Relaxed surfaces of GeCu3 (P63/mmc)

Miller indices refer to the conventional cell with roughly a = 5.2 Å, c = 4.2 Å. A slab's termination, or an adsorbate's site, needn't be the most stable one. Unless it was free, the lattice is the bulk crystal's, which may come from another functional.

A (10-10) slab (12 Cu and 4 Ge atoms), relaxed in r2SCAN:
16
Lattice="4.1907 0 0 0 5.2237 0 0 0 21.6797" pbc="T T F"
Ge 3.143 0 7.043
Cu 3.143 2.612 7.279
Cu 1.048 1.294 7.758
Cu 1.048 3.929 7.758
Cu 3.143 1.28 9.37
Cu 3.143 3.943 9.37
Cu 1.048 2.612 9.955
Ge 1.048 0 10.058
Ge 3.143 2.612 11.621
Cu 3.143 0 11.724
Cu 1.048 1.331 12.31
Cu 1.048 3.892 12.31
Cu 3.143 1.317 13.921
Cu 3.143 3.906 13.921
Cu 1.048 0 14.4
Ge 1.048 2.612 14.637

A (10-10) slab with S added as an adsorbate (24 Cu, 8 Ge and 1 S atoms), relaxed in r2SCAN with the first 16 atoms held:
33
Lattice="4.1907 5.2237 0 -4.1907 5.2237 0 0 0 21.6797" pbc="T T F"
Ge -1.048 5.224 5.793
Ge 3.143 5.224 5.793
Cu -1.048 2.612 6.029
Cu -1.048 7.836 6.029
Cu -3.143 3.929 6.508
Cu 1.048 3.929 6.508
Cu -3.143 6.518 6.508
Cu 1.048 6.518 6.508
Cu -1.048 3.943 8.12
Cu 3.143 3.943 8.12
Cu -1.048 6.504 8.12
Cu 3.143 6.504 8.12
Cu 1.048 2.612 8.705
Cu 1.048 7.836 8.705
Ge -3.143 5.224 8.808
Ge 1.048 5.224 8.808
Ge -1.048 2.617 10.417
Cu -1.048 5.224 10.403
Ge -1.048 7.831 10.417
Cu 3.143 5.224 10.484
Cu 1.031 1.301 11.068
Cu 1.065 3.922 11.068
Cu 1.065 6.525 11.068
Cu 1.031 9.146 11.068
Cu -1.048 3.846 12.579
Cu -1.048 6.602 12.579
Cu 3.143 3.956 12.742
Cu 3.143 6.491 12.742
Ge 1.048 2.612 13.326
Cu -3.108 5.224 13.302
Cu 1.013 5.224 13.302
Ge 1.048 7.836 13.326
S -1.048 5.224 14.399

A (10-10) slab with S added as an adsorbate (24 Cu, 8 Ge and 1 S atoms), relaxed in r2SCAN with the first 16 atoms held:
33
Lattice="4.1907 5.2237 0 -4.1907 5.2237 0 0 0 21.6797" pbc="T T F"
Ge -1.048 5.224 5.793
Ge 3.143 5.224 5.793
Cu -1.048 2.612 6.029
Cu -1.048 7.836 6.029
Cu -3.143 3.929 6.508
Cu 1.048 3.929 6.508
Cu -3.143 6.518 6.508
Cu 1.048 6.518 6.508
Cu -1.048 3.943 8.12
Cu 3.143 3.943 8.12
Cu -1.048 6.504 8.12
Cu 3.143 6.504 8.12
Cu 1.048 2.612 8.705
Cu 1.048 7.836 8.705
Ge -3.143 5.224 8.808
Ge 1.048 5.224 8.808
Ge -1.048 7.82 10.331
Ge -1.029 2.581 10.365
Cu -1.066 5.249 10.472
Cu 3.153 5.218 10.488
Cu 1.044 3.9 11
Cu 1.072 6.547 11.048
Cu 1.045 9.125 11.047
Cu 1.025 1.335 11.188
Cu -1.052 3.86 12.576
Cu -1.044 9.086 12.638
Cu 3.092 6.445 12.747
Cu -1.111 6.544 12.66
Cu 0.939 5.229 13.132
Cu -3.097 5.025 13.27
Ge 1.004 7.764 13.343
Ge 1.112 2.8 13.439
S 0.142 1.202 14.708
